Relaxed structures from a DFT study of these cases:
- bis(cyclopentadienyl)ruthenium adsorbed on a full inhibitor layer of (dimethylamino)trimethylsilane (bound by SiMe3(NMe2) + H* → SiC3H9* + C2H7N; 2.8 per nm²), less one molecule per cell, on amorphous SiO2 with 4.1 OH per nm²
- the reaction O-H* + RuCp2 → O-Ru(C5H5)* + CpH (RuCp2 = bis(cyclopentadienyl)ruthenium) at a full inhibitor layer of (dimethylamino)trimethylsilane (bound by SiMe3(NMe2) + H* → SiC3H9* + C2H7N; 2.8 per nm²), less one molecule per cell, on amorphous SiO2 with 4.1 OH per nm²
- the reaction O-[C3H9Si]* + RuCp2 → O-Ru(C5H5)* + [C3H9Si]C5H5 (RuCp2 = bis(cyclopentadienyl)ruthenium) at a full inhibitor layer of (dimethylamino)trimethylsilane (bound by SiMe3(NMe2) + H* → SiC3H9* + C2H7N; 2.8 per nm²), less one molecule per cell, on amorphous SiO2 with 4.1 OH per nm²
- the reaction O-[C3H9Si]* + RuCp2 → O-Ru(C5H5)* + [C3H9Si]C5H5 (RuCp2 = bis(cyclopentadienyl)ruthenium) at a full inhibitor layer of (dimethylamino)trimethylsilane (bound by SiMe3(NMe2) + H* → SiC3H9* + C2H7N; 2.8 per nm²) on amorphous SiO2 with 4.1 OH per nm²
- the reaction O-H* + RuCp2 → O-Ru(C5H5)* + CpH (RuCp2 = bis(cyclopentadienyl)ruthenium) at a full inhibitor layer of (dimethylamino)trimethylsilane (bound by SiMe3(NMe2) + H* → SiC3H9* + C2H7N; 2.8 per nm²) on amorphous SiO2 with 4.1 OH per nm²
- bis(cyclopentadienyl)ruthenium adsorbed on a full inhibitor layer of (dimethylamino)trimethylsilane (bound by SiMe3(NMe2) + H* → SiC3H9* + C2H7N; 2.8 per nm²) on amorphous SiO2 with 4.1 OH per nm²

They can include metastable forms and reference structures, such as a clean host or a free molecule. Learned potentials proposed many of the starting structures, and made any amorphous part.

A slab (C19H46O60RuSi32), relaxed in r2SCAN+rVV10 with the first 34 atoms held:
158
Lattice="12.0481 0 0 -0.1842 12.0409 0 0 0 27.5" pbc="T T F"
H 6.495 8.504 6
H 1.397 2.37 6.221
H 5.891 4.253 6.189
H 11.44 11.547 6.235
O 0.269 11.591 6.618
O 0.771 2.226 6.933
O 8.161 3.645 7.092
H 10.633 4.226 7.212
Si 6.606 3.958 7.436
Si 6.571 8.685 7.449
Si 0.771 0.764 7.654
O 7.192 10.182 7.743
H 2.94 4.14 7.884
Si 9.444 3.98 8.027
O 5.941 2.668 8.148
O 7.549 7.546 8.092
O 5.076 8.57 8.086
O 2.237 0.405 8.21
O 6.488 5.182 8.481
O 9.145 0.083 8.704
O 11.695 0.874 8.784
O 9.067 5.368 8.81
O 3.884 10.753 8.875
O 9.703 2.679 8.951
Si 7.654 6.183 8.968
Si 7.948 10.878 9
Si 3.326 0.06 9.347
Si 10.2 1.178 9.301
Si 4.285 9.267 9.312
O 8.806 9.659 9.647
O 2.968 8.441 9.835
O 6.863 11.426 10.101
O 5.329 9.28 10.562
O 2.308 11.819 10.685
Si 3.012 4.304 9.327
O 3.039 5.899 9.454
O 4.471 1.161 9.661
Si 5.355 2.515 9.656
O 4.372 3.74 9.991
O 1.794 3.619 10.147
O 7.288 6.453 10.515
Si 2.86 7.02 10.572
O 6.541 2.636 10.759
O 10.338 1.099 10.907
Si 9.214 9.479 11.212
O 1.415 6.779 11.265
O 10.692 10.019 11.505
O 11.737 3.277 11.554
O 4.14 7.038 11.585
O 9.04 3.185 11.742
Si 1.305 3.329 11.667
O 9.008 7.96 11.702
Si 7.114 11.472 11.72
Si 10.451 2.375 11.915
Si 7.669 7.08 11.942
Si 4.971 8.407 11.919
Si 7.601 2.46 11.963
Si 1.997 0.297 12.129
O 7.899 0.877 12.072
O 8.204 10.366 12.092
O 1.971 1.931 12.195
O 0.314 11.832 12.38
O 6.412 7.97 12.528
O 1.715 4.584 12.641
Si 1.182 6.131 12.742
Si 11.382 10.639 12.833
O 5.92 11.207 12.786
O 3.988 9.258 12.874
O 7.974 5.954 13.048
O 11.722 6.133 13.331
O 2.752 11.634 13.253
O 10.688 1.881 13.423
O 7.074 2.87 13.44
O 0.18 9.391 13.417
O 1.943 7.22 13.696
O 10.306 11.321 13.858
Si 3.351 10.29 13.95
Si 1.129 8.479 14.373
Si 5.93 11.314 14.431
Si 10.215 0.768 14.498
H 4.31 3.455 14.52
H 5.242 4.951 14.635
Si 8.331 6.181 14.623
O 9.701 7.045 14.711
O 6.091 0.842 14.806
O 8.668 1.15 14.835
H 1.843 1.832 14.834
Si 7.26 1.947 14.777
H 6.657 7.629 14.81
Si 11.23 6.541 14.855
O 2.261 9.517 14.872
O 4.519 10.731 14.958
H 0.795 3.231 15.138
C 4.627 4.248 15.202
O 7.119 10.519 15.157
O 7.099 6.957 15.34
O 8.684 4.819 15.41
O 0.114 7.762 15.409
H 3.728 4.783 15.52
C 1.371 2.434 15.614
H 8.009 4.177 15.719
O 11.032 0.885 15.862
H 10.519 4.791 15.913
O 11.354 5.285 15.863
O 7.012 2.916 16.053
H 2.173 2.909 16.182
H 9.326 8.659 16.333
H 9.987 10.292 16.396
H 1.36 11.325 16.506
Si 0.294 1.41 16.729
Si 5.565 3.569 16.659
H 3.943 7.143 16.776
C 9.255 9.617 16.845
Si 7.544 10.322 16.775
H 4.327 1.418 16.874
H 6.299 8.203 17.219
H 8.493 0.595 17.342
C 3.017 7.188 17.331
C 1.003 11.938 17.338
H 6.681 5.657 17.393
C 4.611 2.236 17.54
H 2.39 5.036 17.488
H 5.269 9.622 17.454
H 6.745 0.433 17.555
C 6.279 9.227 17.593
C 2.203 6.076 17.713
H 2.747 9.385 17.678
C 7.517 11.96 17.667
H 11.193 3.323 17.801
C 2.387 8.377 17.813
H 2.056 0.168 17.945
C 6.075 4.88 17.861
H 9.54 9.465 17.89
H 3.696 2.664 17.961
H 0.349 11.312 17.95
C 11.703 2.424 18.152
H 5.182 5.364 18.27
H 5.185 1.824 18.373
C 1.074 6.577 18.426
C 1.186 7.998 18.487
H 6.638 4.451 18.693
H 6.468 9.191 18.67
H 7.659 11.769 18.735
H 11.005 1.851 18.765
H 0.477 2.748 18.796
H 0.269 5.982 18.829
H 0.484 8.67 18.956
Ru 2.891 7.113 19.507
H 5.779 6.996 19.937
C 4.842 7.006 20.474
H 4.332 4.831 20.648
C 4.073 5.861 20.846
H 4.473 9.191 20.801
C 4.152 8.169 20.932
C 2.907 6.316 21.534
C 2.955 7.742 21.587
H 2.127 5.692 21.942
H 2.217 8.386 22.04

A slab (C19H46O60RuSi32), relaxed in r2SCAN+rVV10 with the first 34 atoms held:
158
Lattice="12.0481 0 0 -0.1842 12.0409 0 0 0 27.5" pbc="T T F"
H 6.495 8.504 6
H 1.397 2.37 6.221
H 5.891 4.253 6.189
H 11.44 11.547 6.235
O 0.269 11.591 6.618
O 0.771 2.226 6.933
O 8.161 3.645 7.092
H 10.633 4.226 7.212
Si 6.606 3.958 7.436
Si 6.571 8.685 7.449
Si 0.771 0.764 7.654
O 7.192 10.182 7.743
H 2.94 4.14 7.884
Si 9.444 3.98 8.027
O 5.941 2.668 8.148
O 7.549 7.546 8.092
O 5.076 8.57 8.086
O 2.237 0.405 8.21
O 6.488 5.182 8.481
O 9.145 0.083 8.704
O 11.695 0.874 8.784
O 9.067 5.368 8.81
O 3.884 10.753 8.875
O 9.703 2.679 8.951
Si 7.654 6.183 8.968
Si 7.948 10.878 9
Si 3.326 0.06 9.347
Si 10.2 1.178 9.301
Si 4.285 9.267 9.312
O 8.806 9.659 9.647
O 2.968 8.441 9.835
O 6.863 11.426 10.101
O 5.329 9.28 10.562
O 2.308 11.819 10.685
Si 3.017 4.302 9.327
O 3.048 5.898 9.45
O 4.472 1.16 9.661
Si 5.358 2.514 9.656
O 4.374 3.738 9.994
O 1.796 3.619 10.147
O 7.289 6.452 10.516
Si 2.864 7.018 10.567
O 6.545 2.637 10.756
O 10.338 1.098 10.907
Si 9.208 9.479 11.213
O 1.416 6.775 11.254
O 10.687 10.017 11.506
O 11.739 3.275 11.554
O 4.139 7.038 11.585
O 9.044 3.186 11.745
Si 1.306 3.326 11.666
O 9.006 7.961 11.705
Si 7.111 11.476 11.719
Si 10.453 2.372 11.916
Si 7.669 7.078 11.943
Si 4.971 8.408 11.92
Si 7.602 2.462 11.964
Si 1.993 0.294 12.128
O 7.901 0.879 12.068
O 8.196 10.365 12.092
O 1.973 1.929 12.196
O 0.308 11.835 12.371
O 6.411 7.966 12.53
O 1.715 4.582 12.642
Si 1.184 6.13 12.73
Si 11.379 10.642 12.829
O 5.909 11.222 12.779
O 3.989 9.257 12.881
O 7.977 5.952 13.05
O 11.721 6.145 13.313
O 2.734 11.62 13.257
O 10.694 1.877 13.425
O 7.071 2.875 13.438
O 0.188 9.397 13.413
O 1.945 7.218 13.686
O 10.307 11.317 13.859
Si 3.348 10.286 13.958
Si 1.132 8.479 14.359
Si 5.921 11.33 14.425
Si 10.213 0.765 14.499
H 4.33 3.504 14.624
Si 8.339 6.177 14.624
H 5.268 4.998 14.732
O 9.708 7.046 14.71
O 6.082 0.857 14.804
O 8.663 1.142 14.82
Si 7.261 1.952 14.777
Si 11.235 6.54 14.839
H 6.644 7.599 14.812
H 1.867 1.69 14.884
O 2.269 9.498 14.888
O 4.513 10.745 14.958
H 0.875 3.143 15.099
O 7.112 10.531 15.14
C 4.666 4.29 15.307
O 7.114 6.951 15.349
O 8.71 4.814 15.402
O 0.128 7.754 15.406
C 1.409 2.348 15.626
H 8.041 4.168 15.719
H 3.78 4.822 15.663
O 11.374 5.278 15.838
O 11.024 0.879 15.865
H 10.545 4.773 15.882
O 7.047 2.916 16.06
H 2.222 2.816 16.186
H 9.289 8.644 16.337
H 9.953 10.277 16.413
Si 5.632 3.584 16.731
H 1.272 11.276 16.709
Si 0.267 1.416 16.756
H 2.943 7.303 16.804
C 9.213 9.601 16.849
Si 7.515 10.326 16.762
H 4.389 1.435 16.948
H 6.15 8.262 17.118
H 1.589 4.994 17.184
H 8.518 0.574 17.347
H 6.733 5.687 17.445
H 6.762 0.465 17.53
H 5.235 9.729 17.502
C 0.91 11.959 17.483
C 4.671 2.256 17.612
C 6.219 9.255 17.562
H 11.283 3.458 17.732
C 2.907 6.728 17.718
H 0.001 9.027 17.748
C 7.515 11.963 17.657
C 6.246 4.845 17.938
C 2.206 5.497 17.914
H 9.484 9.448 17.897
H 3.756 2.702 18.012
H 1.954 0.207 18.093
C 11.646 2.501 18.112
H 0.217 11.407 18.122
H 10.761 6.717 18.218
H 5.229 1.848 18.457
H 5.412 5.24 18.522
H 10.825 2.005 18.636
H 6.958 4.387 18.631
H 6.463 9.127 18.621
C -0.035 8.511 18.693
H 7.634 11.765 18.727
H 0.374 2.722 18.849
C 3.555 7.072 18.945
C 11.327 7.283 18.942
H 4.172 7.941 19.11
C 2.431 5.076 19.264
Ru 1.407 6.997 19.267
H 2.039 4.184 19.727
C 3.262 6.05 19.901
C 0.603 8.915 19.907
H 1.203 9.802 20.043
C 11.542 6.926 20.309
H 11.154 6.049 20.803
H 3.614 6.014 20.92
C 0.314 7.933 20.905
H 0.651 7.952 21.93

A slab (C9H36O60Si32), relaxed in r2SCAN+rVV10 with the first 34 atoms held:
137
Lattice="12.0481 0 0 -0.1842 12.0409 0 0 0 27.5" pbc="T T F"
H 6.495 8.504 6
H 1.397 2.37 6.221
H 5.891 4.253 6.189
H 11.44 11.547 6.235
O 0.269 11.591 6.618
O 0.771 2.226 6.933
O 8.161 3.645 7.092
H 10.633 4.226 7.212
Si 6.606 3.958 7.436
Si 6.571 8.685 7.449
Si 0.771 0.764 7.654
O 7.192 10.182 7.743
H 2.94 4.14 7.884
Si 9.444 3.98 8.027
O 5.941 2.668 8.148
O 7.549 7.546 8.092
O 5.076 8.57 8.086
O 2.237 0.405 8.21
O 6.488 5.182 8.481
O 9.145 0.083 8.704
O 11.695 0.874 8.784
O 9.067 5.368 8.81
O 3.884 10.753 8.875
O 9.703 2.679 8.951
Si 7.654 6.183 8.968
Si 7.948 10.878 9
Si 3.326 0.06 9.347
Si 10.2 1.178 9.301
Si 4.285 9.267 9.312
O 8.806 9.659 9.647
O 2.968 8.441 9.835
O 6.863 11.426 10.101
O 5.329 9.28 10.562
O 2.308 11.819 10.685
Si 3.013 4.302 9.327
O 3.042 5.898 9.452
O 4.471 1.16 9.661
Si 5.356 2.515 9.656
O 4.373 3.74 9.991
O 1.796 3.616 10.149
O 7.289 6.453 10.515
Si 2.86 7.019 10.569
O 6.542 2.638 10.759
O 10.337 1.099 10.907
Si 9.212 9.479 11.212
O 1.414 6.774 11.259
O 10.692 10.014 11.502
O 11.738 3.275 11.556
O 4.138 7.038 11.584
O 9.042 3.187 11.745
Si 1.306 3.325 11.669
O 9.007 7.962 11.704
Si 7.114 11.476 11.719
Si 10.451 2.374 11.916
Si 7.671 7.078 11.943
Si 4.971 8.406 11.919
Si 7.601 2.463 11.965
Si 1.994 0.294 12.13
O 7.899 0.88 12.072
O 8.203 10.368 12.092
O 1.971 1.929 12.201
O 0.309 11.832 12.373
O 6.41 7.962 12.531
O 1.718 4.582 12.642
Si 1.185 6.129 12.736
Si 11.379 10.64 12.828
O 5.915 11.216 12.781
O 3.992 9.257 12.878
O 7.986 5.95 13.045
O 11.728 6.134 13.333
O 2.74 11.623 13.256
O 10.689 1.878 13.424
O 7.07 2.877 13.44
O 0.183 9.396 13.418
O 1.946 7.223 13.684
O 10.299 11.317 13.848
Si 3.352 10.287 13.956
Si 1.133 8.482 14.363
Si 5.927 11.326 14.427
Si 10.209 0.763 14.493
Si 8.352 6.158 14.62
H 4.248 3.529 14.673
O 9.714 7.034 14.717
O 6.084 0.853 14.804
O 8.664 1.15 14.828
Si 7.259 1.952 14.776
H 5.2 5.014 14.792
H 6.629 7.543 14.814
H 1.899 1.793 14.939
Si 11.244 6.538 14.859
O 2.27 9.504 14.883
O 4.519 10.741 14.957
O 7.122 10.535 15.146
H 0.815 3.179 15.164
C 4.611 4.294 15.364
O 8.725 4.789 15.386
O 7.116 6.91 15.353
O 0.135 7.759 15.414
C 1.378 2.4 15.683
H 8.047 4.16 15.712
H 3.737 4.82 15.757
O 11.024 0.864 15.857
H 10.571 4.776 15.924
O 11.391 5.292 15.874
O 7.028 2.917 16.059
H 2.14 2.9 16.285
H 9.297 8.642 16.3
H 9.975 10.265 16.4
H 1.329 11.281 16.558
Si 5.614 3.555 16.746
Si 0.267 1.373 16.761
C 9.234 9.589 16.832
Si 7.535 10.318 16.764
H 4.406 1.391 16.937
H 6.197 8.247 17.111
H 8.541 0.563 17.35
C 0.957 11.895 17.382
H 6.786 0.454 17.539
H 6.742 5.637 17.474
H 5.254 9.698 17.482
C 4.677 2.203 17.615
C 6.243 9.239 17.559
C 7.54 11.953 17.663
H 11.152 3.285 17.826
H 9.514 9.413 17.875
H 2 0.123 18.003
H 3.753 2.618 18.027
C 6.206 4.823 17.963
H 0.291 11.272 17.985
C 11.63 2.367 18.176
H 5.245 1.787 18.449
H 5.358 5.262 18.495
H 6.47 9.114 18.621
H 10.891 1.791 18.737
H 6.867 4.369 18.706
H 7.661 11.756 18.733
H 0.374 2.658 18.87

A slab (C19H46O60RuSi32), relaxed in r2SCAN+rVV10 with the first 34 atoms held:
158
Lattice="12.0481 0 0 -0.1842 12.0409 0 0 0 27.5" pbc="T T F"
H 6.495 8.504 6
H 1.397 2.37 6.221
H 5.891 4.253 6.189
H 11.44 11.547 6.235
O 0.269 11.591 6.618
O 0.771 2.226 6.933
O 8.161 3.645 7.092
H 10.633 4.226 7.212
Si 6.606 3.958 7.436
Si 6.571 8.685 7.449
Si 0.771 0.764 7.654
O 7.192 10.182 7.743
H 2.94 4.14 7.884
Si 9.444 3.98 8.027
O 5.941 2.668 8.148
O 7.549 7.546 8.092
O 5.076 8.57 8.086
O 2.237 0.405 8.21
O 6.488 5.182 8.481
O 9.145 0.083 8.704
O 11.695 0.874 8.784
O 9.067 5.368 8.81
O 3.884 10.753 8.875
O 9.703 2.679 8.951
Si 7.654 6.183 8.968
Si 7.948 10.878 9
Si 3.326 0.06 9.347
Si 10.2 1.178 9.301
Si 4.285 9.267 9.312
O 8.806 9.659 9.647
O 2.968 8.441 9.835
O 6.863 11.426 10.101
O 5.329 9.28 10.562
O 2.308 11.819 10.685
Si 3.008 4.302 9.331
O 3.013 5.897 9.469
O 4.469 1.163 9.662
Si 5.357 2.517 9.658
O 4.374 3.744 9.989
O 1.795 3.607 10.156
O 7.301 6.477 10.506
Si 2.851 7.025 10.583
O 6.538 2.633 10.77
O 10.343 1.1 10.907
Si 9.191 9.489 11.22
O 1.411 6.783 11.297
O 10.662 10.057 11.494
O 11.75 3.263 11.593
O 4.135 7.038 11.589
O 9.05 3.175 11.739
Si 1.318 3.322 11.681
O 9.023 7.973 11.728
Si 7.1 11.493 11.713
Si 10.456 2.362 11.934
Si 7.695 7.067 11.948
Si 4.997 8.39 11.922
Si 7.608 2.466 11.972
Si 1.995 0.303 12.121
O 7.913 0.883 12.083
O 8.163 10.364 12.098
O 2.002 1.935 12.216
O 0.295 11.883 12.353
O 6.428 7.931 12.525
O 1.739 4.577 12.655
O 5.858 11.294 12.737
Si 1.186 6.114 12.767
Si 11.39 10.668 12.798
O 4.03 9.25 12.895
O 8.053 5.871 12.952
O 2.727 11.602 13.238
O 0.262 9.435 13.307
O 10.7 1.826 13.43
O 7.081 2.89 13.45
O 11.747 6.089 13.406
O 1.939 7.212 13.725
Si 3.364 10.283 13.946
O 10.336 11.293 13.884
Si 1.128 8.513 14.315
Si 8.656 5.624 14.429
Si 5.904 11.377 14.379
Si 10.199 0.742 14.513
O 9.425 4.189 14.538
H 4.261 2.994 14.639
O 6.109 0.885 14.821
Si 7.289 1.994 14.803
H 4.826 4.658 14.84
O 9.7 6.823 14.801
H 1.911 0.996 14.911
O 8.663 1.14 14.867
O 2.282 9.499 14.876
Si 11.298 6.51 14.952
O 7.116 10.536 15
O 4.507 10.796 14.952
H 10.244 4.222 15.07
O 0.042 7.9 15.346
H 1.298 2.565 15.438
C 4.389 3.803 15.363
O 7.44 5.65 15.503
H 3.393 4.091 15.702
H 9.602 8.997 15.729
C 1.643 1.587 15.788
H 7.281 4.751 15.829
O 10.969 0.862 15.914
O 11.587 5.343 15.995
O 6.999 2.93 16.105
H 1.801 5.86 16.069
H 6.554 7.697 16.158
H 0.248 10.357 16.303
H 2.562 1.728 16.358
Si 7.473 9.979 16.525
H 9.851 10.557 16.51
C 9.29 9.624 16.563
Si 0.319 0.748 16.777
Si 5.482 3.283 16.773
H 5.349 8.794 16.849
C 6.403 8.502 16.879
H 4.638 0.959 17.088
C 2.062 5.93 17.122
H 9.04 6.791 17.141
C 0.517 11.001 17.139
H 9.178 4.088 17.246
H 3.15 6.091 17.185
H 1.581 10.855 17.344
H 7.765 0.215 17.522
H 6.025 5.606 17.535
H 9.582 9.123 17.49
H 1.747 3.703 17.606
H 1.178 8.006 17.57
C 4.823 1.825 17.724
C 7.094 11.311 17.776
C 1.604 4.728 17.914
C 1.273 6.975 17.874
H 6.61 8.099 17.875
H 6.021 11.487 17.856
C 5.76 4.657 18.001
C 9.489 4.77 18.024
C 9.431 6.212 17.962
H -0.054 10.655 18.005
Ru 11.561 5.631 18.121
H 3.884 2.108 18.209
H 11.821 2.665 18.234
C 0.014 1.614 18.396
H 5.522 1.534 18.511
H 4.842 4.807 18.579
H 6.551 4.391 18.708
H 7.451 11.006 18.765
H 11.227 1.141 18.921
H 0.892 1.559 19.046
C 1.304 5.118 19.229
C 1.106 6.542 19.212
C 9.964 6.72 19.167
C 10.05 4.403 19.259
H 10.061 7.763 19.431
H 10.233 3.398 19.603
C 10.379 5.605 19.962
H 1.19 4.469 20.086
H 0.854 7.157 20.063
H 10.833 5.659 20.94

A slab (C14H40O60RuSi32), relaxed in r2SCAN+rVV10 with the first 34 atoms held:
147
Lattice="12.0481 0 0 -0.1842 12.0409 0 0 0 27.5" pbc="T T F"
H 6.495 8.504 6
H 1.397 2.37 6.221
H 5.891 4.253 6.189
H 11.44 11.547 6.235
O 0.269 11.591 6.618
O 0.771 2.226 6.933
O 8.161 3.645 7.092
H 10.633 4.226 7.212
Si 6.606 3.958 7.436
Si 6.571 8.685 7.449
Si 0.771 0.764 7.654
O 7.192 10.182 7.743
H 2.94 4.14 7.884
Si 9.444 3.98 8.027
O 5.941 2.668 8.148
O 7.549 7.546 8.092
O 5.076 8.57 8.086
O 2.237 0.405 8.21
O 6.488 5.182 8.481
O 9.145 0.083 8.704
O 11.695 0.874 8.784
O 9.067 5.368 8.81
O 3.884 10.753 8.875
O 9.703 2.679 8.951
Si 7.654 6.183 8.968
Si 7.948 10.878 9
Si 3.326 0.06 9.347
Si 10.2 1.178 9.301
Si 4.285 9.267 9.312
O 8.806 9.659 9.647
O 2.968 8.441 9.835
O 6.863 11.426 10.101
O 5.329 9.28 10.562
O 2.308 11.819 10.685
Si 3.013 4.301 9.327
O 3.036 5.897 9.457
O 4.469 1.161 9.659
Si 5.355 2.513 9.657
O 4.372 3.738 9.992
O 1.791 3.611 10.14
O 7.311 6.46 10.519
Si 2.863 7.021 10.572
O 6.534 2.619 10.768
O 10.35 1.105 10.905
Si 9.197 9.478 11.217
O 1.419 6.778 11.273
O 10.679 10.018 11.502
O 11.74 3.291 11.576
O 4.136 7.04 11.589
O 9.036 3.182 11.713
Si 1.31 3.326 11.662
O 9.017 7.964 11.729
Si 7.108 11.488 11.712
Si 10.447 2.383 11.911
Si 4.985 8.4 11.924
Si 7.603 2.461 11.969
Si 7.681 7.074 11.963
Si 1.987 0.289 12.126
O 7.92 0.879 12.089
O 8.177 10.363 12.09
O 1.963 1.923 12.192
O 0.306 11.821 12.384
O 6.418 7.951 12.523
O 1.755 4.576 12.633
Si 1.214 6.12 12.748
O 5.867 11.275 12.732
Si 11.366 10.633 12.828
O 4.004 9.257 12.887
O 8.009 5.926 13.032
O 2.736 11.622 13.253
O 10.692 1.848 13.406
O 7.075 2.886 13.442
O 11.771 6.092 13.374
O 0.164 9.389 13.432
O 1.956 7.231 13.697
O 10.272 11.302 13.842
Si 3.358 10.289 13.953
Si 1.13 8.484 14.369
Si 5.917 11.365 14.374
Si 10.195 0.751 14.476
H 4.222 3.492 14.542
O 9.382 4.171 14.469
Si 8.669 5.638 14.477
O 6.123 0.876 14.8
Si 7.286 2.002 14.804
H 0.943 2.984 14.813
O 9.765 6.793 14.844
O 8.683 1.176 14.9
H 2.037 1.587 14.894
H 10.233 4.145 14.938
H 5.126 4.979 14.852
Si 11.35 6.435 14.938
O 2.266 9.517 14.885
O 4.52 10.783 14.947
O 7.138 10.537 14.995
C 4.511 4.206 15.317
O 0.14 7.763 15.438
C 1.468 2.305 15.487
O 7.531 5.663 15.632
H 3.597 4.685 15.68
O 11.075 0.826 15.817
O 11.611 5.151 15.869
H 2.185 2.906 16.047
H 7.408 4.763 15.971
H 9.661 8.999 15.987
O 6.959 2.935 16.095
H 6.692 7.741 16.319
H 9.902 10.68 16.48
Si 0.287 1.475 16.64
Si 7.503 10.085 16.557
H 4.286 1.171 16.689
Si 5.445 3.388 16.701
C 9.326 9.776 16.677
H 5.423 8.826 16.902
C 6.487 8.586 16.979
H 1.34 11.412 16.956
H 10.709 3.18 17.288
C 4.533 1.937 17.425
H 7.735 0.361 17.481
H 8.949 7 17.493
C 1.069 0.108 17.624
H 9.558 9.456 17.696
C 7.031 11.47 17.715
H 5.957 11.659 17.674
C 11.599 2.763 17.806
Ru 11.092 5.194 17.826
H 6.31 5.475 17.789
H 3.601 2.301 17.867
H 11.43 8.012 17.94
H 0.335 3.518 18.029
H 6.682 8.262 18.006
C 5.788 4.57 18.101
H 5.114 1.476 18.226
C 9.66 6.66 18.232
H 0.139 11.633 18.233
H 1.854 0.479 18.286
H 4.838 4.878 18.549
C 10.971 7.186 18.463
H 7.278 11.196 18.745
H 11.257 2.345 18.752
H 6.369 4.076 18.885
C 9.469 5.543 19.125
H 8.589 4.92 19.166
C 11.582 6.379 19.49
C 10.642 5.395 19.92
H 0.542 6.492 19.86
H 10.814 4.636 20.668

A slab (C9H36O60Si32), relaxed in r2SCAN+rVV10 with the first 34 atoms held:
137
Lattice="12.0481 0 0 -0.1842 12.0409 0 0 0 27.5" pbc="T T F"
H 6.495 8.504 6
H 1.397 2.37 6.221
H 5.891 4.253 6.189
H 11.44 11.547 6.235
O 0.269 11.591 6.618
O 0.771 2.226 6.933
O 8.161 3.645 7.092
H 10.633 4.226 7.212
Si 6.606 3.958 7.436
Si 6.571 8.685 7.449
Si 0.771 0.764 7.654
O 7.192 10.182 7.743
H 2.94 4.14 7.884
Si 9.444 3.98 8.027
O 5.941 2.668 8.148
O 7.549 7.546 8.092
O 5.076 8.57 8.086
O 2.237 0.405 8.21
O 6.488 5.182 8.481
O 9.145 0.083 8.704
O 11.695 0.874 8.784
O 9.067 5.368 8.81
O 3.884 10.753 8.875
O 9.703 2.679 8.951
Si 7.654 6.183 8.968
Si 7.948 10.878 9
Si 3.326 0.06 9.347
Si 10.2 1.178 9.301
Si 4.285 9.267 9.312
O 8.806 9.659 9.647
O 2.968 8.441 9.835
O 6.863 11.426 10.101
O 5.329 9.28 10.562
O 2.308 11.819 10.685
Si 3.025 4.303 9.328
O 3.056 5.898 9.451
O 4.474 1.159 9.663
Si 5.363 2.511 9.658
O 4.383 3.736 9.996
O 1.805 3.621 10.152
O 7.311 6.461 10.519
Si 2.867 7.019 10.568
O 6.562 2.628 10.756
O 10.329 1.073 10.904
O 1.417 6.765 11.25
Si 9.2 9.483 11.219
O 10.674 10.036 11.514
O 11.748 3.243 11.553
O 4.137 7.039 11.588
Si 1.318 3.321 11.67
O 9.018 7.967 11.725
Si 7.099 11.476 11.715
O 9.064 3.164 11.813
Si 10.48 2.323 11.919
Si 4.976 8.405 11.925
Si 7.595 2.442 11.983
Si 7.671 7.093 11.958
Si 1.994 0.291 12.131
O 7.916 0.869 12.081
O 8.172 10.358 12.093
O 1.985 1.928 12.202
O 0.3 11.847 12.374
O 6.413 7.97 12.52
O 1.703 4.581 12.648
Si 1.178 6.133 12.729
O 5.862 11.271 12.736
Si 11.367 10.657 12.838
O 3.99 9.259 12.877
O 7.978 5.949 13.038
O 11.715 6.144 13.317
O 2.729 11.614 13.258
O 10.708 1.85 13.433
O 7.061 2.882 13.446
O 0.175 9.416 13.427
H 9.388 3.845 13.606
O 1.927 7.23 13.681
O 10.286 11.326 13.863
Si 3.356 10.283 13.959
Si 1.123 8.492 14.365
Si 5.919 11.354 14.384
Si 10.193 0.764 14.526
O 9.401 4.253 14.481
Si 8.617 5.69 14.501
H 4.132 3.441 14.691
O 6.097 0.868 14.802
Si 7.251 1.996 14.821
O 9.725 6.829 14.85
O 8.662 1.196 14.868
Si 11.307 6.486 14.886
O 2.272 9.501 14.886
O 4.524 10.761 14.948
H 2.012 1.511 14.994
H 0.956 2.929 15.05
H 5.026 4.944 14.963
O 7.153 10.546 14.994
O 0.116 7.773 15.414
C 4.443 4.161 15.453
C 1.472 2.186 15.663
H 11.155 4.464 15.67
O 7.52 5.658 15.675
H 9.648 9.086 15.664
O 11.008 0.868 15.888
H 3.538 4.625 15.855
O 11.679 5.251 15.866
H 7.365 4.744 15.965
O 6.94 2.941 16.097
H 2.217 2.722 16.251
H 6.629 7.754 16.29
Si 7.555 10.046 16.542
C 9.364 9.644 16.555
H 9.975 10.548 16.601
H 1.15 11.072 16.577
H 4.376 1.105 16.808
Si 0.299 1.268 16.775
Si 5.449 3.361 16.799
H 5.422 8.883 16.924
C 6.476 8.596 16.966
H 9.613 9.027 17.423
C 0.876 11.734 17.401
H 7.941 0.307 17.471
C 4.616 1.875 17.543
C 7.197 11.444 17.722
H 6.134 11.687 17.728
H 6.21 5.517 17.798
H 11.416 3.309 17.852
H 3.684 2.198 18.016
H 6.688 8.245 17.979
H 1.788 11.943 17.967
H 0.193 11.188 18.056
C 11.776 2.334 18.188
C 5.854 4.554 18.166
H 5.238 1.435 18.323
H 10.97 1.846 18.74
H 7.473 11.154 18.74
H 6.613 4.139 18.834
H 4.956 4.736 18.761
H 0.548 2.514 18.888
